Relaxed point defects in BaGa2Se4 (Cccm)

Each is one defect in a periodic cell, named by the atoms that it adds and removes. Nearby atoms may have rearranged, and its site needn't be the most stable one. Unless it was free, the lattice is the bulk crystal's, which may come from another functional.

Ba in place of one Se atom (Ba9Ga16Se31, charge +1, atomic moments summing to 0.6 μB), loosely relaxed in r2SCAN+rVV10:
56
Lattice="12.5363 0 0 6.2682 -11.2856 0 6.2682 0 -11.3346" pbc="T T T"
Se 23.505 -10.343 -11.308
Ga 21.947 -8.538 -11.276
Se 10.898 -6.605 -11.258
Se 20.323 -4.677 -11.26
Ga 9.369 -2.793 -11.271
Ga 18.739 -2.844 -11.328
Se 7.783 -0.991 -11.279
Ga 15.398 -8.596 -11.073
Ga 12.715 -8.482 -11.099
Se 20.253 -8.409 -9.485
Se 11.018 -2.942 -9.479
Se 17.13 -2.749 -9.495
Ba 13.262 -6.013 -8.677
Ba 12.51 -0.045 -8.577
Ba 12.473 -11.272 -8.535
Ba 9.382 -5.665 -8.533
Ba 18.189 -5.688 -8.538
Se 11.015 -8.425 -7.565
Se 14.096 -2.91 -7.555
Se 17.104 -8.598 -7.544
Se 7.732 -2.914 -7.528
Se 20.308 -10.364 -5.752
Ga 9.349 -8.568 -5.755
Se 7.78 -6.673 -5.778
Se 13.984 -10.355 -5.684
Ga 18.724 -8.512 -5.706
Se 10.919 -4.73 -5.744
Ga 12.517 -2.911 -5.704
Ga 9.369 -2.814 -5.711
Ga 15.623 -2.824 -5.687
Se 4.705 -1.044 -5.684
Se 10.972 -1.033 -5.726
Ga 15.616 -8.598 -5.641
Ga 12.497 -8.429 -5.594
Se 14.127 -6.661 -5.605
Se 17.143 -4.728 -5.578
Ga 6.221 -2.945 -5.592
Se 10.853 -8.537 -3.863
Se 17.198 -8.507 -3.837
Se 7.846 -2.856 -3.829
Se 14.05 -2.869 -3.847
Ba 9.347 -5.748 -2.877
Ba 18.801 -11.266 -2.8
Ba 6.194 -0.023 -2.823
Ba 15.625 -5.695 -2.745
Se 7.767 -8.489 -1.882
Se 10.968 -2.851 -1.873
Se 14.112 -8.509 -1.809
Se 4.594 -2.842 -1.846
Ga 12.42 -8.425 -0.07
Se 10.802 -6.654 -0.062
Se 7.884 -4.668 -0.142
Ga 6.236 -2.918 -0.094
Ga 9.374 -2.741 -0.063
Se 7.73 -1.003 -0.055
Se 10.964 -10.338 -0.017

Ga in place of one Se atom (Ba8Ga17Se31, charge +1), relaxed in r2SCAN+rVV10:
56
Lattice="12.5363 0 0 6.2682 -11.2856 0 6.2682 0 -11.3346" pbc="T T T"
Se 17.166 -10.309 -11.295
Se 23.676 -10.328 -11.313
Ga 12.842 -8.516 -11.254
Ga 18.755 -8.433 -11.284
Se 17.068 -6.697 -11.31
Se 14.19 -4.699 -11.3
Ga 12.527 -2.958 -11.304
Ga 9.417 -2.759 -11.315
Ga 15.677 -2.733 -11.308
Se 7.787 -0.99 -11.315
Se 14.008 -1.011 -11.313
Ga 21.979 -8.638 -11.248
Se 11.014 -6.713 -11.242
Se 20.354 -8.51 -9.452
Se 10.962 -2.893 -9.457
Se 17.252 -2.793 -9.472
Ga 12.688 -6.663 -9.131
Ba 9.217 -5.611 -8.486
Ba 12.517 -0.059 -8.491
Ba 6.256 -0.016 -8.478
Ba 15.874 -5.59 -8.423
Se 11.021 -8.434 -7.558
Se 17.239 -8.505 -7.528
Se 14.14 -2.855 -7.504
Se 7.828 -2.783 -7.483
Se 14.052 -10.315 -5.685
Se 20.36 -10.32 -5.699
Ga 15.692 -8.567 -5.667
Ga 9.405 -8.528 -5.662
Ga 12.573 -8.376 -5.663
Ga 18.802 -8.431 -5.668
Se 7.87 -6.641 -5.665
Se 14.199 -6.624 -5.688
Se 10.903 -4.694 -5.698
Ga 12.549 -2.952 -5.681
Se 11.05 -1.01 -5.664
Se 17.229 -4.656 -5.583
Ga 6.284 -2.869 -5.62
Ga 9.413 -2.752 -5.649
Ga 15.669 -2.757 -5.63
Se 4.738 -0.972 -5.641
Se 10.997 -8.453 -3.853
Se 17.238 -8.508 -3.821
Se 14.083 -2.884 -3.806
Se 7.858 -2.801 -3.79
Ba 9.408 -5.636 -2.852
Ba 12.55 -0.045 -2.853
Ba 15.676 -5.679 -2.809
Ba 6.248 -0.009 -2.808
Se 7.794 -8.47 -2.066
Se 14.129 -8.508 -1.753
Se 4.713 -2.868 -1.825
Se 10.959 -2.837 -1.828
Ga 9.229 -8.561 -0.124
Se 14.153 -4.68 -0.016
Ga 12.535 -2.903 -0.001

Ga in place of one Se atom (Ba8Ga17Se31, charge +3), relaxed in r2SCAN+rVV10:
56
Lattice="12.5363 0 0 6.2682 -11.2856 0 6.2682 0 -11.3346" pbc="T T T"
Ga 15.871 -8.625 -11.327
Se 10.976 -6.748 -11.329
Ga 18.604 -2.958 -11.332
Ga 12.414 -2.862 -11.332
Se 20.191 -8.426 -9.614
Se 14.288 -8.654 -9.518
Se 10.859 -2.756 -9.479
Se 17.081 -2.8 -9.481
Ba 9.51 -5.662 -8.441
Ba 15.539 -5.67 -8.449
Ba 6.236 -0.064 -8.44
Ba 12.514 -0.106 -8.26
Se 7.81 -2.901 -7.554
Se 11.002 -8.503 -7.525
Se 17.254 -8.503 -7.531
Se 14.014 -2.903 -7.482
Se 14.084 -10.359 -5.696
Ga 9.427 -8.579 -5.678
Ga 15.691 -8.583 -5.677
Ga 12.546 -8.445 -5.656
Ga 18.811 -8.445 -5.672
Se 7.884 -6.684 -5.723
Se 17.149 -4.748 -5.715
Ga 6.212 -2.979 -5.744
Ga 9.331 -2.845 -5.671
Ga 15.599 -2.848 -5.652
Se 4.666 -1.073 -5.733
Se 20.354 -10.354 -5.642
Se 14.156 -6.683 -5.616
Se 10.877 -4.747 -5.625
Ga 12.481 -2.982 -5.606
Se 10.939 -1.072 -5.606
Se 7.729 -2.918 -3.854
Se 10.971 -8.514 -3.81
Se 17.242 -8.531 -3.816
Se 14.061 -2.927 -3.782
Ba 6.244 -0.108 -3.082
Ba 9.269 -5.68 -2.89
Ba 15.8 -5.668 -2.897
Ba 12.517 -0.075 -2.899
Se 4.611 -2.764 -1.866
Se 10.83 -2.815 -1.863
Se 8.036 -8.668 -1.809
Se 13.938 -8.44 -1.749
Se 17.302 -10.393 -0.009
Ga 12.303 -9.641 -0.007
Ga 15.73 -8.631 -0.008
Ga 6.387 -8.529 -0.001
Ga 13.108 -6.87 -0.024
Se 10.788 -6.506 -0.002
Se 14.081 -4.683 -0.006
Se 7.799 -4.552 -0.006
Ga 9.298 -2.646 -0.012
Ga 3.163 -2.507 -0.013
Se 1.342 -1.058 0
Se 7.533 -0.82 0.001

Ga in place of one Se atom (Ba8Ga17Se31, charge -1), loosely relaxed in r2SCAN+rVV10:
56
Lattice="12.5363 0 0 6.2682 -11.2856 0 6.2682 0 -11.3346" pbc="T T T"
Se 17.257 -10.236 -11.282
Se 14.175 -4.694 -11.279
Se 20.435 -4.641 -11.324
Ga 12.524 -2.95 -11.303
Ga 9.406 -2.732 -11.316
Se 7.769 -0.971 -11.329
Ga 12.499 -8.764 -11.21
Ga 15.502 -8.384 -10.82
Se 20.358 -8.46 -9.499
Se 10.958 -2.819 -9.46
Se 17.232 -2.757 -9.499
Ga 13.289 -7.443 -9.265
Ba 12.447 -11.238 -8.589
Ba 18.808 -11.279 -8.547
Ba 9.438 -5.655 -8.548
Ba 15.907 -5.596 -8.48
Se 17.249 -8.487 -7.523
Se 11.011 -8.432 -7.52
Se 7.84 -2.782 -7.499
Se 14.13 -2.84 -7.499
Se 14.037 -10.293 -5.722
Se 20.336 -10.323 -5.693
Ga 9.405 -8.551 -5.67
Ga 15.69 -8.549 -5.668
Ga 18.814 -8.398 -5.675
Se 7.898 -6.626 -5.692
Se 14.202 -6.606 -5.659
Ga 12.547 -2.918 -5.668
Se 4.752 -0.956 -5.667
Se 11.045 -0.983 -5.676
Ga 12.557 -8.347 -5.64
Se 10.904 -4.668 -5.642
Se 17.225 -4.635 -5.586
Ga 6.293 -2.857 -5.64
Ga 9.408 -2.735 -5.649
Ga 15.674 -2.736 -5.641
Se 10.964 -8.469 -3.831
Se 17.252 -8.477 -3.831
Se 7.851 -2.796 -3.794
Se 14.099 -2.837 -3.806
Ba 12.485 -11.264 -2.776
Ba 18.847 -11.258 -2.831
Ba 9.34 -5.742 -2.76
Ba 15.66 -5.676 -2.789
Se 14.052 -8.468 -1.87
Se 10.97 -2.857 -1.866
Se 4.705 -2.852 -1.827
Se 7.846 -8.547 -1.701
Se 17.05 -10.531 -0.143
Ga 15.626 -8.6 -0.034
Ga 12.469 -8.345 -0.001
Se 4.611 -6.724 -0.04
Se 11.025 -6.476 -0.029
Ga 12.526 -2.902 -0.017
Ga 9.403 -2.754 -0.027
Se 7.746 -1.027 -0.008

Ga in place of one Se atom (Ba8Ga17Se31, charge -3), relaxed in r2SCAN+rVV10:
56
Lattice="12.5363 0 0 6.2682 -11.2856 0 6.2682 0 -11.3346" pbc="T T T"
Se 17.337 -10.468 -11.308
Ga 18.678 -8.46 -11.314
Ga 12.537 -8.341 -11.268
Se 17.056 -6.751 -11.264
Se 14.222 -4.637 -11.272
Ga 12.555 -2.916 -11.301
Ga 9.418 -2.817 -11.295
Se 20.377 -4.675 -11.239
Ga 15.39 -8.861 -10.806
Se 20.312 -8.511 -9.484
Se 17.23 -2.651 -9.51
Se 10.973 -2.891 -9.447
Ga 13.711 -7.564 -9.26
Ba 12.734 -11.241 -8.608
Ba 18.803 -11.283 -8.457
Ba 9.433 -5.847 -8.375
Ba 16.012 -5.535 -8.413
Se 11.707 -8.347 -7.957
Se 17.236 -8.473 -7.469
Se 7.837 -2.868 -7.485
Se 14.092 -2.828 -7.479
Ga 9.344 -8.43 -6.167
Se 4.766 -0.924 -5.752
Ga 12.56 -8.364 -5.719
Se 10.973 -1.006 -5.654
Se 14.095 -10.319 -5.636
Se 20.182 -10.309 -5.604
Ga 15.678 -8.522 -5.635
Ga 18.81 -8.327 -5.573
Se 14.21 -6.581 -5.623
Se 10.924 -4.685 -5.583
Ga 6.277 -2.855 -5.627
Ga 12.522 -2.891 -5.63
Ga 9.383 -2.787 -5.619
Ga 15.65 -2.669 -5.629
Se 7.565 -6.355 -5.548
Se 17.159 -4.571 -5.502
Se 10.901 -8.51 -4.024
Se 17.174 -8.443 -3.755
Se 7.823 -2.786 -3.769
Se 14.083 -2.746 -3.781
Ba 12.415 -11.227 -2.848
Ba 18.757 -11.204 -2.808
Ba 9.316 -5.854 -2.797
Ba 15.537 -5.66 -2.789
Se 10.986 -2.876 -1.878
Se 7.905 -8.621 -1.776
Se 13.992 -8.489 -1.846
Se 4.71 -2.888 -1.815
Se 4.419 -6.593 -0.086
Ga 9.408 -2.693 -0.056
Se 1.559 -1.012 -0.062
Se 17.202 -10.346 -0.034
Ga 15.596 -8.575 -0.029
Ga 12.525 -2.891 -0.014
Se 7.757 -0.967 -0.018

Ga in place of one Se atom (Ba8Ga17Se31, charge +2, atomic moments summing to 0.6 μB), relaxed in r2SCAN+rVV10:
56
Lattice="12.5363 0 0 6.2682 -11.2856 0 6.2682 0 -11.3346" pbc="T T T"
Ga 15.865 -8.74 -11.324
Se 10.924 -6.712 -11.333
Se 20.186 -8.377 -9.595
Se 14.187 -8.594 -9.507
Se 10.899 -2.76 -9.486
Se 17.137 -2.848 -9.472
Ba 15.546 -5.688 -8.469
Ba 6.228 -0.042 -8.466
Ba 9.496 -5.655 -8.447
Ba 12.572 -0.093 -8.316
Se 10.977 -8.496 -7.512
Se 17.239 -8.514 -7.535
Se 7.818 -2.877 -7.548
Se 14.032 -2.899 -7.482
Se 14.065 -10.349 -5.697
Ga 9.409 -8.57 -5.667
Ga 15.672 -8.572 -5.686
Ga 12.527 -8.436 -5.652
Ga 18.796 -8.438 -5.677
Se 7.869 -6.672 -5.716
Se 17.154 -4.731 -5.717
Ga 6.224 -2.964 -5.736
Ga 9.348 -2.822 -5.674
Ga 15.615 -2.825 -5.653
Se 4.689 -1.052 -5.711
Se 20.337 -10.348 -5.642
Se 14.137 -6.671 -5.626
Se 10.882 -4.732 -5.626
Ga 12.491 -2.968 -5.61
Se 10.962 -1.051 -5.629
Se 7.751 -2.912 -3.854
Se 10.957 -8.525 -3.802
Se 17.222 -8.52 -3.83
Se 14.073 -2.9 -3.788
Ba 6.301 -0.095 -3.023
Ba 9.275 -5.696 -2.872
Ba 15.78 -5.662 -2.896
Ba 12.506 -0.051 -2.875
Se 10.879 -2.859 -1.868
Se 4.65 -2.77 -1.861
Se 7.94 -8.609 -1.819
Se 13.937 -8.383 -1.768
Se 17.266 -10.365 -0.009
Ga 12.214 -9.724 -0.004
Ga 15.684 -8.604 -0.009
Ga 6.347 -8.479 -0.003
Ga 13.041 -6.89 -0.02
Se 10.749 -6.477 -0.004
Se 14.104 -4.702 -0.008
Se 7.801 -4.645 -0.005
Ga 12.375 -2.981 0.001
Ga 6.211 -2.887 0.001
Ga 9.334 -2.744 -0.006
Ga 3.181 -2.545 -0.014
Se 1.373 -1.066 -0.001
Se 7.679 -0.924 0.001

Ga in place of one Se atom (Ba8Ga17Se31, charge -2, atomic moments summing to 0.4 μB), relaxed in r2SCAN+rVV10:
56
Lattice="12.5363 0 0 6.2682 -11.2856 0 6.2682 0 -11.3346" pbc="T T T"
Se 14.157 -4.665 -11.305
Se 20.412 -4.63 -11.323
Ga 12.523 -2.913 -11.317
Ga 9.393 -2.728 -11.324
Se 7.771 -0.961 -11.329
Ga 12.618 -8.503 -11.117
Ga 15.519 -8.435 -11.017
Se 20.352 -8.453 -9.508
Se 10.951 -2.813 -9.469
Se 17.217 -2.775 -9.503
Ga 13.948 -8.301 -9.022
Ba 9.431 -5.673 -8.553
Ba 12.483 -11.22 -8.538
Ba 18.771 -11.244 -8.55
Ba 15.765 -5.647 -8.514
Se 17.211 -8.469 -7.52
Se 10.983 -8.427 -7.513
Se 7.826 -2.803 -7.498
Se 14.1 -2.813 -7.497
Se 20.292 -10.305 -5.693
Ga 9.382 -8.535 -5.689
Ga 15.634 -8.53 -5.685
Ga 12.532 -8.36 -5.66
Ga 18.78 -8.374 -5.679
Se 7.864 -6.6 -5.698
Ga 12.526 -2.894 -5.654
Se 4.74 -0.963 -5.654
Se 11.016 -0.97 -5.663
Se 14.022 -10.308 -5.609
Se 14.152 -6.585 -5.596
Se 10.896 -4.658 -5.648
Se 17.182 -4.641 -5.619
Ga 6.268 -2.875 -5.645
Ga 9.391 -2.735 -5.648
Ga 15.653 -2.729 -5.644
Se 10.934 -8.47 -3.834
Se 17.207 -8.455 -3.841
Se 7.827 -2.812 -3.798
Se 14.085 -2.804 -3.802
Ba 12.482 -11.25 -2.782
Ba 18.818 -11.19 -2.798
Ba 9.341 -5.74 -2.774
Ba 15.641 -5.672 -2.782
Se 14.074 -8.473 -1.876
Se 10.964 -2.825 -1.875
Se 7.858 -8.501 -1.832
Se 4.694 -2.838 -1.837
Se 17.152 -10.428 -0.079
Se 11.036 -10.263 -0.004
Ga 15.661 -8.578 -0.036
Ga 12.49 -8.347 -0.025
Se 4.579 -6.664 -0.049
Se 11.015 -6.495 -0.046
Ga 12.513 -2.876 -0.018
Ga 9.396 -2.735 -0.03
Se 7.752 -0.993 -0.006

Ga in place of one Ba atom (Ba7Ga17Se32, charge +1), relaxed in r2SCAN+rVV10:
56
Lattice="12.5363 0 0 6.2682 -11.2856 0 6.2682 0 -11.3346" pbc="T T T"
Ga 18.874 -8.527 -11.323
Se 10.842 -6.616 -11.294
Se 14.226 -4.726 -11.304
Ga 12.543 -3.014 -11.332
Ga 15.702 -2.751 -11.283
Ga 18.813 -2.824 -11.261
Se 7.842 -0.969 -11.287
Ga 22.004 -8.624 -11.059
Se 23.887 -10.277 -10.714
Se 14.149 -8.167 -9.534
Se 10.959 -2.907 -9.513
Se 17.247 -2.631 -9.452
Se 20.317 -8.504 -9.368
Ga 12.542 -9.714 -8.531
Ba 9.143 -5.5 -8.493
Ba 15.948 -5.492 -8.515
Ba 12.543 -0.15 -8.5
Se 17.305 -8.503 -7.656
Se 10.917 -8.193 -7.505
Se 14.13 -2.905 -7.478
Se 7.824 -2.654 -7.538
Se 13.737 -10.291 -6.359
Ga 15.606 -8.631 -5.981
Se 20.329 -10.421 -5.655
Ga 18.739 -8.539 -5.691
Se 14.226 -6.631 -5.74
Se 10.868 -4.738 -5.711
Ga 12.533 -3.01 -5.674
Ga 6.265 -2.824 -5.722
Ga 9.379 -2.768 -5.718
Se 11.063 -1.056 -5.651
Se 4.689 -0.975 -5.691
Ga 9.344 -8.641 -5.559
Ga 12.495 -8.221 -5.647
Se 7.825 -6.752 -5.594
Se 17.247 -4.673 -5.602
Ga 15.673 -2.776 -5.599
Se 17.018 -8.766 -3.994
Se 7.842 -2.827 -3.851
Se 11.012 -8.509 -3.803
Se 14.061 -2.974 -3.795
Ba 6.23 -0.141 -2.876
Ba 15.661 -5.766 -2.845
Ba 9.411 -5.591 -2.841
Ba 12.582 -0.14 -2.791
Se 7.812 -8.501 -1.903
Se 4.739 -2.965 -1.868
Se 10.978 -2.82 -1.807
Se 14.315 -8.751 -1.703
Ga 9.465 -8.631 -0.129
Ga 6.317 -8.195 -0.072
Se 10.979 -6.742 -0.087
Se 14.113 -4.665 -0.058
Ga 3.14 -2.763 -0.051
Se 11.022 -10.409 -0.017
Se 7.736 -1.05 -0.013
